Relaxed surfaces of NiAsCuGe (R-3m)

Miller indices refer to the conventional cell with roughly a = 3.8 Å, c = 26.6 Å. A slab's termination, or an adsorbate's site, needn't be the most stable one. Unless it was free, the lattice is the bulk crystal's, which may come from another functional.

A (0001) slab (2 As, 2 Cu, 2 Ge and 2 Ni atoms), relaxed in r2SCAN+rVV10:
8
Lattice="3.8623 0 0 -1.9311 3.3448 0 0 0 21.3382" pbc="T T F"
As 0 0 7.199
Ni 0 2.23 8.062
Ge 1.931 1.115 8.959
Cu 0 0 9.965
Cu 1.931 1.115 11.373
Ge 0 0 12.38
Ni 0 2.23 13.276
As 1.931 1.115 14.139

A (0001) slab with CO2H added as an adsorbate (6 As, 1 C, 6 Cu, 6 Ge, 1 H, 6 Ni and 2 O atoms), relaxed in r2SCAN+rVV10 with the first 12 atoms held:
28
Lattice="0 6.6897 0 -5.7934 3.3448 0 0 0 21.3382" pbc="T T F"
As 0 0 5.949
As -1.931 3.345 5.949
As -3.862 6.69 5.949
Ni -3.862 2.23 6.812
Ni 0 2.23 6.812
Ni -1.931 5.575 6.812
Ge -1.931 1.115 7.709
Ge -3.862 4.46 7.709
Ge 0 4.46 7.709
Cu 0 0 8.715
Cu -1.931 3.345 8.715
Cu -3.862 6.69 8.715
Cu -1.857 1.11 10.143
Cu -0.065 4.436 10.143
Cu -3.872 4.532 10.084
Ge -5.737 3.352 11.147
Ge -2.002 3.366 11.145
Ge -3.859 6.78 11.169
Ni -5.78 5.627 12.014
Ni -1.956 5.628 12.039
Ni -3.868 2.313 12.199
As -1.911 1.178 12.902
As -0.029 4.516 12.904
As -3.878 4.606 13.125
C -3.949 4.932 15.126
O -3.89 6.249 15.402
O -4.038 4.065 15.95
H -3.935 6.354 16.369

A (0001) slab with CO2H added as an adsorbate (6 As, 1 C, 6 Cu, 6 Ge, 1 H, 6 Ni and 2 O atoms), relaxed in r2SCAN+rVV10 with the first 12 atoms held:
28
Lattice="0 6.6897 0 -5.7934 3.3448 0 0 0 21.3382" pbc="T T F"
As 0 0 5.949
As -1.931 3.345 5.949
As -3.862 6.69 5.949
Ni -3.862 2.23 6.812
Ni 0 2.23 6.812
Ni -1.931 5.575 6.812
Ge -1.931 1.115 7.709
Ge -3.862 4.46 7.709
Ge 0 4.46 7.709
Cu 0 0 8.715
Cu -1.931 3.345 8.715
Cu -3.862 6.69 8.715
Cu -1.914 1.12 10.136
Cu -3.882 4.471 10.084
Cu -5.79 7.787 10.136
Ge -5.777 3.339 11.149
Ge -3.849 6.678 11.149
Ge -1.963 3.363 11.153
Ni -3.868 2.235 12.088
Ni -5.781 5.567 12.059
Ni -1.939 5.577 12.088
As -1.926 1.137 12.893
As -0.017 4.444 12.893
As -3.861 4.459 13.071
O -3.965 4.519 15.013
O -2.014 3.392 15.115
C -2.964 3.941 15.635
H -3.083 4.01 16.729
